Crystal record: W2Al3 (P4/m)

W2Al3 was built from Ti2Al3 (P4/m; itself a constructed crystal) by replacing Ti by W.

Our DFT code relaxed the cell in r2SCAN, with our DFT code's soft PAW datasets, plane waves to 500 eV, Gaussian smearing of 0.1 eV. A copy was also relaxed with the hybrid HSE06 (our DFT code), the machine-learned potential PET-MAD-S 1.6 and LDA (GPAW).

Computing times, on virtual CPUs of a shared AMD EPYC server
Method | k-points | One run
r2SCAN (our DFT code) | 5×5×8 | 42 s on 1 CPU
LDA (GPAW) | 5×5×8 | not given
MS-B86bl (VASP) | 5×5×8 | not given
LAK (VASP) | 5×5×8 | not given
HSE06 (our DFT code) | 5×5×8 | 47 s on 4 CPUs
PET-MAD-S 1.6 | n/a | under 1 s on 1 CPU
One run is the wall time to compute the 10-atom cell from scratch, at fixed geometry with those k-points, plus any analysis of its bands, orbitals and charges, which differs between methods.

HSE06 tends to make a metal's bands too wide and its moments too large, so a GGA is often nearer to measurement. The density of states is a broadened average over interpolated bands, and can be 20% or more from the value at the Fermi level itself.

The crystal is tetragonal (P4/m). Its primitive cell in POSCAR format:
W2Al3
1.0
6.0218 0 0
0 6.0218 0
0 0 4.1625
Al W
6 4
Direct
0 0 0
0.5 0.5 0.5
0.1007 0.6931 0.5
0.8993 0.3069 0.5
0.3069 0.1007 0.5
0.6931 0.8993 0.5
0.1973 0.3834 0
0.8027 0.6166 0
0.6166 0.1973 0
0.3834 0.8027 0

At 0 K, PBEsol in our DFT code finds an imaginary vibration in a supercell of 120 atoms, which may only come from too few k-points, though HSE06 finds no imaginary vibration at the zone centre. In r2SCAN it is unstable against its elements.

Property | r2SCAN | HSE06 | PET-MAD-S 1.6 | LDA
Formation energy (eV/atom) | 0.026 | 0.062 | −0.018 | 0.040
Volume per atom (Å³) | 15.09 | 15.07 | 15.07 | 14.68
Bulk modulus (GPa) | n/a | n/a | 161 | n/a
Density of states at E_F (states/eV per atom) | 0.58 | 0.46 | n/a | 0.61
Highest phonon at Γ (cm⁻¹) | n/a | 392 | 396 | n/a

It has no band gap in r2SCAN, and the states at the Fermi level are mainly W d. It has none in HSE06 either.